Relaxed structures from a DFT study of B at the Σ13 (31-40)[0001] symmetric tilt grain boundary in hcp Ru

They can include metastable forms and reference structures, such as a clean host or a free molecule. Learned potentials proposed many of the starting structures, and made any amorphous part.

A slab (1 B and 144 Ru atoms, net moment 3.4 μB), relaxed in r2SCAN with the first 24 atoms held:
145
Lattice="8.5247 0 0 4.2623 9.7498 0 0 0 35.93" pbc="T T F"
Ru 5.33 7.684 16.009
Ru 9.592 7.684 16.009
Ru 3.198 2.045 16.14
Ru 7.461 2.045 16.14
Ru 1.067 0.569 16.972
Ru 5.33 0.569 16.972
Ru 3.198 4.705 17.089
Ru 7.461 4.705 17.089
Ru 5.33 3.214 17.297
Ru 9.592 3.214 17.297
Ru 3.198 7.139 17.406
Ru 7.461 7.139 17.406
Ru 3.198 2.265 18.526
Ru 7.461 2.265 18.526
Ru 5.33 8.091 18.634
Ru 9.592 8.091 18.634
Ru 7.461 9.581 18.842
Ru 11.723 9.581 18.842
Ru 5.33 5.447 18.957
Ru 9.592 5.447 18.957
Ru 3.198 6.922 19.791
Ru 7.461 6.922 19.791
Ru 5.33 2.812 19.922
Ru 9.592 2.812 19.922
Ru 5.258 7.496 6.466
Ru 9.659 7.495 6.466
B 11.716 8.78 6.632
Ru 3.196 1.681 6.699
Ru 7.461 1.662 6.673
Ru 0.994 0.089 7.033
Ru 5.401 0.091 7.034
Ru 7.459 4.24 7.232
Ru 3.197 4.247 7.26
Ru 5.335 2.832 7.643
Ru 9.584 2.833 7.643
Ru 3.197 6.94 7.844
Ru 7.458 6.934 7.843
Ru 5.328 5.453 8.264
Ru 9.592 5.454 8.264
Ru 7.459 9.556 8.477
Ru 11.722 9.568 8.583
Ru 5.354 8.069 8.964
Ru 9.565 8.07 8.964
Ru 7.46 2.439 9.135
Ru 3.197 2.454 9.135
Ru 1.072 0.961 9.572
Ru 5.323 0.96 9.572
Ru 3.198 5.062 9.777
Ru 7.46 5.077 9.751
Ru 5.332 3.575 10.22
Ru 9.587 3.575 10.22
Ru 7.46 7.686 10.461
Ru 11.722 7.686 10.476
Ru 5.326 6.185 10.857
Ru 9.594 6.185 10.857
Ru 3.198 0.56 11.077
Ru 7.46 0.574 11.121
Ru 5.328 8.824 11.572
Ru 9.591 8.824 11.572
Ru 3.197 3.193 11.772
Ru 7.46 3.193 11.773
Ru 1.071 1.688 12.159
Ru 5.325 1.688 12.159
Ru 3.198 5.806 12.368
Ru 7.46 5.814 12.359
Ru 5.331 4.324 12.87
Ru 9.588 4.324 12.87
Ru 7.46 8.437 13.084
Ru 11.723 8.437 13.09
Ru 5.329 6.934 13.439
Ru 9.591 6.934 13.439
Ru 3.198 1.29 13.647
Ru 7.46 1.292 13.651
Ru 5.331 9.569 14.221
Ru 9.59 9.568 14.22
Ru 3.198 3.931 14.374
Ru 7.46 3.933 14.375
Ru 1.068 2.423 14.728
Ru 5.329 2.423 14.729
Ru 3.198 6.525 14.932
Ru 7.46 6.526 14.929
Ru 5.329 5.076 15.476
Ru 9.592 5.076 15.476
Ru 7.46 9.199 15.75
Ru 11.723 9.199 15.752
Ru 3.198 4.327 20.178
Ru 7.46 4.327 20.178
Ru 1.067 0.205 20.452
Ru 5.329 0.205 20.452
Ru 3.198 1.655 21.001
Ru 7.46 1.655 21.001
Ru 5.33 7.301 21.201
Ru 9.592 7.302 21.202
Ru 7.46 8.809 21.554
Ru 11.722 8.809 21.554
Ru 5.329 4.699 21.71
Ru 9.591 4.699 21.71
Ru 3.198 6.171 22.283
Ru 7.46 6.171 22.283
Ru 1.067 2.063 22.49
Ru 5.329 2.063 22.49
Ru 3.198 3.568 22.841
Ru 7.46 3.568 22.841
Ru 5.329 9.199 23.059
Ru 9.591 9.199 23.059
Ru 3.198 0.937 23.564
Ru 7.46 0.937 23.565
Ru 5.329 6.56 23.779
Ru 9.592 6.56 23.779
Ru 7.46 8.07 24.159
Ru 11.723 8.07 24.159
Ru 5.329 3.954 24.353
Ru 9.591 3.954 24.353
Ru 3.198 5.44 24.853
Ru 7.46 5.44 24.853
Ru 1.067 1.313 25.067
Ru 5.329 1.313 25.067
Ru 3.198 2.816 25.449
Ru 7.46 2.816 25.449
Ru 5.329 8.462 25.707
Ru 9.591 8.462 25.707
Ru 3.198 0.206 26.167
Ru 7.461 0.206 26.167
Ru 5.329 5.846 26.362
Ru 9.591 5.846 26.362
Ru 7.46 7.339 26.789
Ru 11.723 7.339 26.789
Ru 5.328 3.2 26.95
Ru 9.591 3.2 26.95
Ru 3.197 4.67 27.437
Ru 7.46 4.67 27.437
Ru 1.067 0.572 27.659
Ru 5.329 0.572 27.658
Ru 3.196 2.08 28.069
Ru 7.459 2.08 28.069
Ru 5.329 7.711 28.282
Ru 9.591 7.712 28.282
Ru 7.46 9.136 28.684
Ru 11.722 9.136 28.684
Ru 5.329 4.928 28.871
Ru 9.591 4.928 28.871
Ru 3.197 6.565 29.231
Ru 7.46 6.565 29.231
Ru 5.328 2.65 29.432
Ru 9.591 2.649 29.431

A slab (1 B and 143 Ru atoms, net moment 2.5 μB), relaxed in r2SCAN with the first 24 atoms held:
144
Lattice="8.5247 0 0 4.2623 9.7498 0 0 0 35.93" pbc="T T F"
Ru 5.33 7.684 16.009
Ru 9.592 7.684 16.009
Ru 3.198 2.045 16.14
Ru 7.461 2.045 16.14
Ru 1.067 0.569 16.972
Ru 5.33 0.569 16.972
Ru 3.198 4.705 17.089
Ru 7.461 4.705 17.089
Ru 5.33 3.214 17.297
Ru 9.592 3.214 17.297
Ru 3.198 7.139 17.406
Ru 7.461 7.139 17.406
Ru 3.198 2.265 18.526
Ru 7.461 2.265 18.526
Ru 5.33 8.091 18.634
Ru 9.592 8.091 18.634
Ru 7.461 9.581 18.842
Ru 11.723 9.581 18.842
Ru 5.33 5.447 18.957
Ru 9.592 5.447 18.957
Ru 3.198 6.922 19.791
Ru 7.461 6.922 19.791
Ru 5.33 2.812 19.922
Ru 9.592 2.812 19.922
Ru 5.326 7.522 6.499
Ru 9.591 7.522 6.499
Ru 3.197 1.688 6.7
Ru 7.46 1.688 6.7
Ru 1.067 0.05 7.06
Ru 5.329 0.05 7.06
Ru 3.198 4.258 7.247
Ru 7.46 4.258 7.247
Ru 5.329 2.834 7.649
Ru 9.591 2.834 7.649
Ru 3.196 6.952 7.862
Ru 7.459 6.953 7.862
Ru 5.329 5.445 8.273
Ru 9.592 5.445 8.273
Ru 7.46 9.542 8.494
Ru 11.722 9.542 8.494
Ru 5.329 8.072 8.981
Ru 9.591 8.072 8.981
Ru 3.198 2.462 9.142
Ru 7.46 2.462 9.142
Ru 1.067 0.969 9.569
Ru 5.329 0.969 9.569
Ru 3.198 5.079 9.764
Ru 7.461 5.079 9.764
Ru 5.329 3.585 10.224
Ru 9.591 3.585 10.224
Ru 7.46 7.688 10.482
Ru 11.723 7.688 10.482
Ru 5.329 6.185 10.864
Ru 9.592 6.185 10.864
Ru 3.198 0.563 11.078
Ru 7.46 0.563 11.078
Ru 5.329 8.827 11.578
Ru 9.591 8.827 11.578
Ru 3.198 3.193 11.772
Ru 7.46 3.193 11.772
Ru 1.067 1.683 12.152
Ru 5.329 1.683 12.152
Ru 3.198 5.81 12.367
Ru 7.46 5.81 12.367
Ru 5.329 4.322 12.872
Ru 9.591 4.322 12.873
Ru 7.46 8.441 13.09
Ru 11.722 8.441 13.09
Ru 5.329 6.936 13.441
Ru 9.592 6.936 13.441
Ru 3.198 1.294 13.648
Ru 7.46 1.294 13.648
Ru 5.329 9.572 14.221
Ru 9.591 9.572 14.221
Ru 3.198 3.932 14.377
Ru 7.46 3.932 14.377
Ru 1.067 2.425 14.729
Ru 5.33 2.424 14.73
Ru 3.198 6.528 14.931
Ru 7.46 6.527 14.931
Ru 5.329 5.077 15.479
Ru 9.592 5.077 15.479
Ru 7.461 9.199 15.752
Ru 11.723 9.199 15.752
Ru 3.198 4.328 20.179
Ru 7.461 4.328 20.179
Ru 1.067 0.203 20.451
Ru 5.329 0.204 20.454
Ru 3.198 1.654 21.002
Ru 7.461 1.653 21.002
Ru 5.329 7.304 21.203
Ru 9.592 7.303 21.205
Ru 7.461 8.808 21.556
Ru 11.721 8.808 21.556
Ru 5.329 4.7 21.709
Ru 9.592 4.698 21.71
Ru 3.198 6.173 22.284
Ru 7.46 6.173 22.284
Ru 1.067 2.06 22.493
Ru 5.329 2.062 22.494
Ru 3.201 3.567 22.834
Ru 7.456 3.567 22.834
Ru 5.329 9.197 23.057
Ru 9.591 9.2 23.065
Ru 3.198 0.935 23.569
Ru 7.46 0.935 23.569
Ru 5.329 6.572 23.785
Ru 9.591 6.568 23.782
Ru 7.46 8.074 24.165
Ru 11.723 8.074 24.165
Ru 9.591 3.953 24.323
Ru 5.329 3.958 24.35
Ru 3.196 5.442 24.851
Ru 7.462 5.442 24.851
Ru 1.067 1.304 25.071
Ru 5.329 1.306 25.078
Ru 3.206 2.816 25.443
Ru 7.452 2.817 25.443
Ru 5.329 8.464 25.713
Ru 9.591 8.473 25.71
Ru 3.192 0.21 26.191
Ru 7.467 0.211 26.191
Ru 5.329 5.841 26.369
Ru 9.591 5.827 26.401
Ru 9.591 3.244 26.835
Ru 7.461 7.34 26.791
Ru 11.721 7.339 26.791
Ru 5.328 3.217 26.953
Ru 3.197 4.689 27.413
Ru 7.46 4.69 27.412
Ru 1.067 0.577 27.745
Ru 5.329 0.57 27.68
Ru 3.166 2.112 28.1
Ru 7.489 2.113 28.101
Ru 5.328 7.714 28.295
Ru 9.591 7.689 28.294
Ru 7.479 9.122 28.686
Ru 11.704 9.122 28.686
B 9.59 2.524 28.796
Ru 9.59 4.732 28.901
Ru 5.329 4.93 28.883
Ru 3.178 6.545 29.22
Ru 7.479 6.545 29.219
Ru 5.327 2.635 29.421

A slab (143 Ru atoms, net moment 3.9 μB), relaxed in r2SCAN with the first 24 atoms held:
143
Lattice="8.5247 0 0 4.2623 9.7498 0 0 0 35.93" pbc="T T F"
Ru 5.33 7.684 16.009
Ru 9.592 7.684 16.009
Ru 3.198 2.045 16.14
Ru 7.461 2.045 16.14
Ru 1.067 0.569 16.972
Ru 5.33 0.569 16.972
Ru 3.198 4.705 17.089
Ru 7.461 4.705 17.089
Ru 5.329 3.214 17.297
Ru 9.592 3.214 17.297
Ru 3.198 7.139 17.406
Ru 7.461 7.139 17.406
Ru 3.198 2.265 18.526
Ru 7.461 2.265 18.526
Ru 5.33 8.091 18.634
Ru 9.592 8.091 18.634
Ru 7.461 9.581 18.842
Ru 11.723 9.581 18.842
Ru 5.33 5.447 18.957
Ru 9.592 5.447 18.957
Ru 3.198 6.922 19.791
Ru 7.461 6.922 19.791
Ru 5.329 2.812 19.922
Ru 9.592 2.812 19.922
Ru 5.33 7.523 6.5
Ru 9.588 7.523 6.5
Ru 3.197 1.687 6.7
Ru 7.46 1.689 6.7
Ru 1.067 0.051 7.06
Ru 5.328 0.051 7.06
Ru 3.198 4.258 7.247
Ru 7.46 4.259 7.247
Ru 5.329 2.834 7.649
Ru 9.591 2.834 7.649
Ru 3.196 6.953 7.861
Ru 7.459 6.952 7.862
Ru 5.329 5.445 8.272
Ru 9.592 5.445 8.272
Ru 7.46 9.542 8.495
Ru 11.722 9.542 8.494
Ru 5.328 8.072 8.981
Ru 9.591 8.072 8.981
Ru 3.198 2.462 9.142
Ru 7.46 2.462 9.142
Ru 1.067 0.969 9.569
Ru 5.329 0.969 9.569
Ru 3.198 5.079 9.764
Ru 7.461 5.079 9.764
Ru 5.329 3.585 10.224
Ru 9.591 3.585 10.224
Ru 7.46 7.689 10.482
Ru 11.723 7.688 10.481
Ru 5.33 6.186 10.864
Ru 9.591 6.186 10.864
Ru 3.197 0.563 11.078
Ru 7.46 0.563 11.079
Ru 5.328 8.827 11.578
Ru 9.591 8.827 11.578
Ru 3.198 3.193 11.772
Ru 7.46 3.193 11.772
Ru 1.067 1.683 12.152
Ru 5.329 1.683 12.152
Ru 3.198 5.81 12.367
Ru 7.46 5.81 12.367
Ru 5.328 4.322 12.872
Ru 9.591 4.323 12.872
Ru 7.46 8.441 13.09
Ru 11.722 8.441 13.09
Ru 5.329 6.936 13.441
Ru 9.592 6.936 13.441
Ru 3.198 1.294 13.648
Ru 7.46 1.294 13.648
Ru 5.329 9.572 14.221
Ru 9.591 9.572 14.221
Ru 3.198 3.932 14.377
Ru 7.46 3.932 14.377
Ru 1.067 2.425 14.729
Ru 5.33 2.425 14.729
Ru 3.198 6.528 14.931
Ru 7.46 6.528 14.931
Ru 5.329 5.077 15.479
Ru 9.592 5.077 15.479
Ru 7.46 9.199 15.752
Ru 11.722 9.199 15.752
Ru 3.197 4.327 20.182
Ru 7.461 4.327 20.182
Ru 1.067 0.205 20.452
Ru 5.329 0.206 20.453
Ru 3.198 1.656 21
Ru 7.46 1.656 21
Ru 5.33 7.303 21.203
Ru 9.592 7.298 21.2
Ru 7.461 8.809 21.553
Ru 11.721 8.809 21.553
Ru 5.329 4.698 21.71
Ru 9.592 4.696 21.72
Ru 3.197 6.168 22.283
Ru 7.461 6.168 22.284
Ru 1.067 2.064 22.491
Ru 5.329 2.065 22.489
Ru 3.195 3.568 22.844
Ru 7.463 3.568 22.844
Ru 5.329 9.2 23.054
Ru 9.591 9.196 23.062
Ru 3.196 0.938 23.557
Ru 7.462 0.938 23.558
Ru 5.329 6.563 23.779
Ru 9.591 6.559 23.77
Ru 7.458 8.068 24.158
Ru 11.725 8.068 24.158
Ru 9.591 3.943 24.383
Ru 5.329 3.954 24.357
Ru 3.196 5.438 24.849
Ru 7.462 5.438 24.849
Ru 1.067 1.315 25.077
Ru 5.329 1.313 25.058
Ru 3.193 2.815 25.463
Ru 7.465 2.815 25.462
Ru 5.328 8.474 25.711
Ru 9.591 8.455 25.7
Ru 3.204 0.206 26.152
Ru 7.454 0.207 26.152
Ru 5.329 5.834 26.357
Ru 9.591 5.831 26.382
Ru 7.455 7.33 26.785
Ru 11.727 7.33 26.785
Ru 5.329 3.213 26.949
Ru 9.59 3.204 26.993
Ru 3.202 4.667 27.429
Ru 7.455 4.667 27.429
Ru 5.329 0.555 27.646
Ru 1.066 0.589 27.656
Ru 3.237 2.06 28.036
Ru 7.418 2.06 28.037
Ru 5.328 7.733 28.267
Ru 9.591 7.669 28.287
Ru 7.469 9.158 28.65
Ru 11.713 9.158 28.651
Ru 5.329 4.934 28.887
Ru 9.591 5.069 28.858
Ru 3.252 6.584 29.239
Ru 7.404 6.584 29.239
Ru 5.328 2.604 29.422

A slab (1 B and 144 Ru atoms, net moment 3 μB), relaxed in r2SCAN with the first 24 atoms held:
145
Lattice="8.5247 0 0 4.2623 9.7498 0 0 0 35.93" pbc="T T F"
Ru 5.33 7.684 16.009
Ru 9.592 7.684 16.009
Ru 3.198 2.045 16.14
Ru 7.461 2.045 16.14
Ru 1.067 0.569 16.972
Ru 5.33 0.569 16.972
Ru 3.198 4.705 17.089
Ru 7.461 4.705 17.089
Ru 5.33 3.214 17.297
Ru 9.592 3.214 17.297
Ru 3.198 7.139 17.406
Ru 7.461 7.139 17.406
Ru 3.198 2.265 18.526
Ru 7.461 2.265 18.526
Ru 5.33 8.091 18.634
Ru 9.592 8.091 18.634
Ru 7.461 9.581 18.842
Ru 11.723 9.581 18.842
Ru 5.33 5.447 18.957
Ru 9.592 5.447 18.957
Ru 3.198 6.922 19.791
Ru 7.461 6.922 19.791
Ru 5.33 2.812 19.922
Ru 9.592 2.812 19.922
B 8.552 5.862 6.433
Ru 5.27 7.538 6.486
Ru 9.798 7.468 6.46
Ru 3.162 1.683 6.7
Ru 7.438 1.691 6.697
Ru 1.052 0.055 7.048
Ru 5.297 0.097 7.045
Ru 3.21 4.242 7.245
Ru 7.454 4.295 7.181
Ru 5.322 2.818 7.643
Ru 9.575 2.822 7.654
Ru 3.24 6.942 7.893
Ru 7.413 6.978 7.865
Ru 5.333 5.424 8.28
Ru 9.623 5.45 8.288
Ru 7.45 9.549 8.499
Ru 11.712 9.538 8.493
Ru 5.325 8.09 8.991
Ru 9.588 8.071 8.953
Ru 3.197 2.465 9.144
Ru 7.456 2.44 9.157
Ru 1.068 0.974 9.564
Ru 5.322 0.955 9.562
Ru 3.209 5.067 9.78
Ru 7.46 5.075 9.756
Ru 5.335 3.576 10.227
Ru 9.581 3.582 10.223
Ru 7.469 7.693 10.475
Ru 11.726 7.69 10.487
Ru 5.332 6.183 10.864
Ru 9.588 6.182 10.86
Ru 3.195 0.56 11.08
Ru 7.457 0.564 11.07
Ru 5.327 8.825 11.578
Ru 9.594 8.826 11.57
Ru 3.196 3.19 11.771
Ru 7.461 3.196 11.772
Ru 1.067 1.681 12.155
Ru 5.328 1.682 12.152
Ru 3.198 5.81 12.366
Ru 7.461 5.808 12.364
Ru 5.328 4.321 12.872
Ru 9.591 4.324 12.873
Ru 7.46 8.44 13.09
Ru 11.723 8.44 13.092
Ru 5.33 6.933 13.441
Ru 9.592 6.937 13.442
Ru 7.459 1.291 13.649
Ru 3.198 1.291 13.65
Ru 5.329 9.572 14.222
Ru 9.592 9.57 14.218
Ru 3.198 3.931 14.379
Ru 7.46 3.932 14.377
Ru 1.067 2.424 14.729
Ru 5.33 2.423 14.73
Ru 3.198 6.526 14.932
Ru 7.46 6.526 14.93
Ru 5.329 5.077 15.478
Ru 9.592 5.076 15.478
Ru 7.461 9.199 15.748
Ru 11.723 9.199 15.75
Ru 3.198 4.327 20.178
Ru 7.461 4.327 20.178
Ru 1.067 0.204 20.452
Ru 5.329 0.204 20.453
Ru 3.198 1.656 21.001
Ru 7.46 1.655 21.001
Ru 5.33 7.302 21.201
Ru 9.592 7.302 21.202
Ru 7.46 8.809 21.554
Ru 11.722 8.809 21.554
Ru 5.329 4.699 21.71
Ru 9.591 4.699 21.71
Ru 3.198 6.171 22.283
Ru 7.46 6.171 22.283
Ru 1.067 2.063 22.49
Ru 5.329 2.063 22.49
Ru 3.198 3.568 22.841
Ru 7.46 3.568 22.841
Ru 5.329 9.199 23.058
Ru 9.591 9.199 23.059
Ru 3.198 0.937 23.564
Ru 7.46 0.937 23.564
Ru 5.329 6.56 23.779
Ru 9.592 6.56 23.779
Ru 7.46 8.07 24.159
Ru 11.723 8.07 24.159
Ru 5.329 3.954 24.353
Ru 9.591 3.954 24.353
Ru 3.198 5.44 24.853
Ru 7.46 5.44 24.853
Ru 1.067 1.313 25.067
Ru 5.33 1.313 25.067
Ru 3.198 2.816 25.449
Ru 7.461 2.816 25.449
Ru 5.329 8.462 25.707
Ru 9.591 8.462 25.707
Ru 3.198 0.206 26.168
Ru 7.461 0.206 26.168
Ru 5.329 5.846 26.362
Ru 9.591 5.846 26.362
Ru 7.46 7.339 26.79
Ru 11.723 7.339 26.79
Ru 5.329 3.2 26.95
Ru 9.591 3.2 26.95
Ru 3.197 4.67 27.437
Ru 7.46 4.67 27.437
Ru 1.067 0.572 27.659
Ru 5.329 0.572 27.659
Ru 3.196 2.08 28.07
Ru 7.459 2.08 28.068
Ru 5.329 7.712 28.282
Ru 9.591 7.712 28.282
Ru 7.46 9.135 28.684
Ru 11.722 9.136 28.684
Ru 5.329 4.928 28.871
Ru 9.591 4.928 28.871
Ru 3.197 6.566 29.231
Ru 7.46 6.565 29.231
Ru 5.33 2.65 29.432
Ru 9.589 2.649 29.432

A slab (1 B and 143 Ru atoms, net moment 1.6 μB), relaxed in r2SCAN with the first 24 atoms held:
144
Lattice="8.5247 0 0 4.2623 9.7498 0 0 0 35.93" pbc="T T F"
Ru 5.33 7.684 16.009
Ru 9.592 7.684 16.009
Ru 3.198 2.045 16.14
Ru 7.461 2.045 16.14
Ru 1.067 0.569 16.972
Ru 5.33 0.569 16.972
Ru 3.198 4.705 17.089
Ru 7.461 4.705 17.089
Ru 5.33 3.214 17.297
Ru 9.592 3.214 17.297
Ru 3.198 7.139 17.406
Ru 7.461 7.139 17.406
Ru 3.198 2.265 18.526
Ru 7.461 2.265 18.526
Ru 5.33 8.091 18.634
Ru 9.592 8.091 18.634
Ru 7.461 9.581 18.842
Ru 11.723 9.581 18.842
Ru 5.33 5.447 18.957
Ru 9.592 5.447 18.957
Ru 3.198 6.922 19.791
Ru 7.461 6.922 19.791
Ru 5.33 2.812 19.922
Ru 9.592 2.812 19.922
Ru 5.327 7.522 6.499
Ru 9.591 7.522 6.499
Ru 3.197 1.688 6.7
Ru 7.46 1.688 6.699
Ru 1.067 0.05 7.06
Ru 5.328 0.05 7.06
Ru 3.198 4.258 7.247
Ru 7.46 4.258 7.247
Ru 5.329 2.834 7.649
Ru 9.591 2.834 7.649
Ru 3.196 6.951 7.863
Ru 7.459 6.954 7.861
Ru 5.33 5.445 8.273
Ru 9.592 5.445 8.273
Ru 7.46 9.542 8.496
Ru 11.722 9.543 8.492
Ru 5.328 8.072 8.981
Ru 9.591 8.072 8.981
Ru 3.198 2.461 9.142
Ru 7.46 2.462 9.141
Ru 1.066 0.969 9.569
Ru 5.33 0.969 9.569
Ru 3.198 5.078 9.763
Ru 7.461 5.079 9.764
Ru 5.329 3.585 10.224
Ru 9.591 3.585 10.224
Ru 7.46 7.688 10.482
Ru 11.723 7.689 10.482
Ru 5.329 6.185 10.864
Ru 9.592 6.185 10.864
Ru 3.198 0.563 11.078
Ru 7.46 0.563 11.079
Ru 5.329 8.827 11.577
Ru 9.591 8.827 11.577
Ru 3.198 3.193 11.772
Ru 7.46 3.193 11.772
Ru 1.067 1.683 12.152
Ru 5.329 1.683 12.152
Ru 3.198 5.81 12.367
Ru 7.46 5.81 12.367
Ru 5.329 4.322 12.873
Ru 9.591 4.322 12.872
Ru 7.46 8.441 13.09
Ru 11.722 8.441 13.09
Ru 5.329 6.936 13.441
Ru 9.591 6.936 13.441
Ru 3.198 1.294 13.648
Ru 7.46 1.294 13.648
Ru 5.329 9.572 14.221
Ru 9.592 9.572 14.221
Ru 3.198 3.932 14.377
Ru 7.46 3.932 14.377
Ru 1.067 2.425 14.729
Ru 5.33 2.424 14.73
Ru 3.198 6.528 14.931
Ru 7.461 6.528 14.931
Ru 5.329 5.077 15.48
Ru 9.592 5.077 15.479
Ru 7.46 9.199 15.752
Ru 11.723 9.199 15.752
Ru 3.199 4.327 20.177
Ru 7.459 4.327 20.178
Ru 1.067 0.204 20.451
Ru 5.329 0.204 20.453
Ru 3.198 1.654 21
Ru 7.46 1.654 21
Ru 5.33 7.3 21.204
Ru 9.592 7.301 21.209
Ru 7.46 8.808 21.554
Ru 11.722 8.808 21.554
Ru 5.329 4.695 21.714
Ru 9.591 4.7 21.705
Ru 3.201 6.168 22.287
Ru 7.457 6.167 22.287
Ru 1.067 2.06 22.485
Ru 5.329 2.067 22.49
Ru 3.196 3.569 22.839
Ru 7.462 3.569 22.839
Ru 5.329 9.192 23.055
Ru 9.591 9.204 23.057
Ru 3.196 0.938 23.56
Ru 7.461 0.938 23.56
Ru 5.329 6.564 23.79
Ru 9.591 6.565 23.768
Ru 7.458 8.071 24.164
Ru 11.725 8.071 24.163
Ru 5.329 3.959 24.35
Ru 9.591 3.955 24.352
Ru 3.197 5.44 24.865
Ru 7.46 5.44 24.866
Ru 1.067 1.305 25.07
Ru 5.329 1.312 25.064
Ru 3.201 2.817 25.444
Ru 7.457 2.817 25.444
Ru 5.328 8.47 25.722
Ru 9.591 8.467 25.707
Ru 3.206 0.207 26.17
Ru 7.452 0.208 26.17
Ru 5.328 5.825 26.39
Ru 9.591 5.861 26.352
Ru 3.215 7.345 26.786
Ru 7.442 7.345 26.786
Ru 9.591 3.159 26.854
Ru 5.328 3.243 26.969
Ru 3.121 4.654 27.494
Ru 7.534 4.654 27.494
Ru 1.066 0.572 27.677
Ru 5.328 0.614 27.661
Ru 3.199 2.096 28.048
Ru 7.457 2.096 28.049
Ru 5.328 7.688 28.309
Ru 9.591 7.752 28.261
B 9.591 5.656 28.597
Ru 7.457 9.155 28.67
Ru 11.725 9.155 28.67
Ru 5.329 4.94 28.898
Ru 9.584 3.75 29.17
Ru 3.176 6.549 29.225
Ru 7.481 6.55 29.226
Ru 5.325 2.637 29.433

A slab (143 Ru atoms, net moment 4.3 μB), relaxed in r2SCAN with the first 24 atoms held:
143
Lattice="8.5247 0 0 4.2623 9.7498 0 0 0 35.93" pbc="T T F"
Ru 5.33 7.684 16.009
Ru 9.592 7.684 16.009
Ru 3.198 2.045 16.14
Ru 7.461 2.045 16.14
Ru 1.067 0.569 16.972
Ru 5.33 0.569 16.972
Ru 3.198 4.705 17.089
Ru 7.461 4.705 17.089
Ru 5.329 3.214 17.297
Ru 9.592 3.214 17.297
Ru 3.198 7.139 17.406
Ru 7.461 7.139 17.406
Ru 3.198 2.265 18.526
Ru 7.461 2.265 18.526
Ru 5.33 8.091 18.634
Ru 9.592 8.091 18.634
Ru 7.461 9.581 18.842
Ru 11.723 9.581 18.842
Ru 5.33 5.447 18.957
Ru 9.592 5.447 18.957
Ru 3.198 6.922 19.791
Ru 7.461 6.922 19.791
Ru 5.329 2.812 19.922
Ru 9.592 2.812 19.922
Ru 5.328 7.522 6.499
Ru 9.591 7.522 6.499
Ru 3.197 1.688 6.7
Ru 7.46 1.688 6.7
Ru 1.067 0.05 7.06
Ru 5.329 0.05 7.06
Ru 3.198 4.258 7.247
Ru 7.46 4.258 7.247
Ru 5.329 2.835 7.649
Ru 9.591 2.834 7.649
Ru 3.196 6.953 7.862
Ru 7.459 6.953 7.862
Ru 5.329 5.445 8.272
Ru 9.592 5.445 8.272
Ru 7.46 9.543 8.494
Ru 11.722 9.543 8.494
Ru 5.329 8.072 8.981
Ru 9.591 8.072 8.981
Ru 3.198 2.462 9.142
Ru 7.46 2.462 9.142
Ru 1.067 0.969 9.569
Ru 5.329 0.969 9.569
Ru 3.198 5.079 9.764
Ru 7.461 5.079 9.764
Ru 5.329 3.585 10.224
Ru 9.591 3.585 10.224
Ru 7.46 7.689 10.482
Ru 11.723 7.689 10.482
Ru 5.329 6.186 10.864
Ru 9.592 6.186 10.864
Ru 3.198 0.563 11.078
Ru 7.46 0.563 11.078
Ru 5.329 8.827 11.578
Ru 9.591 8.827 11.578
Ru 3.198 3.193 11.772
Ru 7.46 3.193 11.772
Ru 1.067 1.683 12.152
Ru 5.329 1.683 12.152
Ru 3.198 5.81 12.367
Ru 7.46 5.81 12.366
Ru 5.329 4.322 12.872
Ru 9.591 4.322 12.872
Ru 7.46 8.441 13.09
Ru 11.722 8.441 13.09
Ru 5.329 6.936 13.441
Ru 9.591 6.936 13.441
Ru 3.198 1.294 13.648
Ru 7.46 1.294 13.648
Ru 5.329 9.572 14.221
Ru 9.591 9.572 14.221
Ru 3.198 3.932 14.377
Ru 7.46 3.932 14.377
Ru 1.067 2.425 14.73
Ru 5.33 2.425 14.729
Ru 3.198 6.528 14.931
Ru 7.46 6.528 14.931
Ru 5.329 5.077 15.479
Ru 9.592 5.077 15.479
Ru 7.46 9.199 15.752
Ru 11.723 9.199 15.752
Ru 3.199 4.327 20.178
Ru 7.46 4.327 20.178
Ru 1.067 0.206 20.452
Ru 5.329 0.206 20.453
Ru 3.199 1.655 20.999
Ru 7.46 1.655 20.999
Ru 5.33 7.3 21.202
Ru 9.592 7.302 21.204
Ru 7.461 8.81 21.554
Ru 11.721 8.81 21.554
Ru 5.329 4.701 21.708
Ru 9.591 4.7 21.703
Ru 3.195 6.17 22.288
Ru 7.463 6.17 22.288
Ru 1.067 2.065 22.489
Ru 5.329 2.063 22.489
Ru 3.198 3.569 22.834
Ru 7.46 3.569 22.834
Ru 5.329 9.2 23.056
Ru 9.591 9.2 23.059
Ru 3.193 0.94 23.564
Ru 7.465 0.94 23.564
Ru 5.329 6.559 23.78
Ru 9.592 6.557 23.8
Ru 7.457 8.071 24.152
Ru 11.726 8.07 24.152
Ru 5.329 3.951 24.355
Ru 9.591 3.957 24.356
Ru 3.2 5.435 24.857
Ru 7.458 5.435 24.857
Ru 1.067 1.333 25.08
Ru 5.329 1.313 25.064
Ru 3.197 2.822 25.449
Ru 7.46 2.823 25.449
Ru 5.329 8.46 25.687
Ru 9.591 8.467 25.692
Ru 3.192 0.199 26.158
Ru 7.466 0.2 26.157
Ru 5.329 5.829 26.379
Ru 9.592 5.832 26.37
Ru 7.455 7.329 26.772
Ru 11.727 7.33 26.773
Ru 9.591 3.233 26.946
Ru 5.328 3.214 26.95
Ru 3.188 4.705 27.466
Ru 7.467 4.705 27.466
Ru 5.329 0.548 27.645
Ru 1.067 0.584 27.674
Ru 3.215 2.075 28.028
Ru 7.442 2.075 28.029
Ru 5.329 7.722 28.274
Ru 9.591 7.696 28.265
Ru 7.474 9.162 28.673
Ru 11.709 9.161 28.673
Ru 5.329 4.905 28.903
Ru 3.266 6.594 29.209
Ru 7.393 6.594 29.208
Ru 5.328 2.605 29.437
Ru 9.59 2.591 29.35
